Relaxed point defects in Zr3Ta2C5 (R-3m)

Each is one defect in a periodic cell, named by the atoms that it adds and removes. Nearby atoms may have rearranged, and its site needn't be the most stable one. Unless it was free, the lattice is the bulk crystal's, which may come from another functional.

One interstitial Si atom (C35SiTa14Zr21), relaxed in r2SCAN with the lattice free:
71
Lattice="-8.1817 -2.8342 0 14.727 -2.8342 0 24.545 -4.7237 13.4241" pbc="T T T"
Zr 4.909 -2.836 0.007
C 8.198 -4.729 1.347
C 11.45 -4.71 1.347
C 9.807 -1.904 1.347
C 4.863 -4.687 1.355
C 6.535 -1.951 1.355
C 0 -1.891 1.426
C 3.33 -1.871 1.355
Ta -0.025 -4.187 2.543
Ta 12.752 -3.556 2.543
Ta 16.728 -3.6 2.543
Ta 9.818 -3.781 2.642
Ta -3.201 -3.774 2.657
Ta 6.515 -3.846 2.657
Ta 3.231 -3.722 2.657
Si 14.727 -4.726 3.256
C 9.897 -5.655 3.945
C 13.175 -5.641 3.875
C 16.296 -5.612 3.875
C 8.156 -2.912 3.945
C 14.711 -2.924 3.875
C 4.909 -2.836 3.906
C 11.402 -2.776 3.945
Zr 21.285 -4.756 5.366
Zr 4.877 -4.721 5.366
Zr 8.193 -4.732 5.361
Zr 11.455 -4.713 5.361
Zr 18.02 -4.7 5.366
Zr 9.807 -1.898 5.361
Zr 14.727 -4.726 5.715
C 17.996 -6.61 6.709
C 21.27 -6.621 6.709
C 9.818 -3.781 6.71
C 19.643 -3.78 6.709
C 14.716 -6.635 6.769
C 13.079 -3.761 6.769
C 16.387 -3.781 6.769
Zr 9.823 -5.664 8.1
Zr 19.636 -5.67 8.087
Zr 22.912 -5.677 8.1
Zr 26.174 -5.67 8.1
Zr 21.271 -8.476 8.154
Zr 13.067 -5.686 8.154
Zr 16.389 -5.683 8.154
C 19.626 -7.555 9.51
C 22.92 -7.559 9.522
C 26.176 -7.551 9.522
C 14.727 -4.726 9.54
C 18.009 -4.719 9.51
C 21.273 -4.737 9.51
C 24.54 -4.735 9.522
Ta 18.017 -6.636 10.743
Ta 21.283 -6.59 10.743
Ta 24.545 -6.615 10.734
Ta 34.337 -6.619 10.743
Ta 14.723 -6.607 10.765
Ta 27.827 -6.615 10.765
Ta 31.086 -6.623 10.765
C 21.287 -8.503 11.996
C 24.544 -8.501 12.011
C 27.81 -8.492 11.996
C 31.084 -8.518 11.996
C 19.636 -5.67 11.983
C 22.913 -5.671 12.011
C 26.18 -5.673 12.011
Zr 16.368 -7.557 13.393
Zr 22.904 -7.558 13.393
Zr 26.182 -7.565 13.393
Zr 32.718 -7.607 13.359
Zr 19.682 -7.544 13.359
Zr 35.963 -7.528 13.359
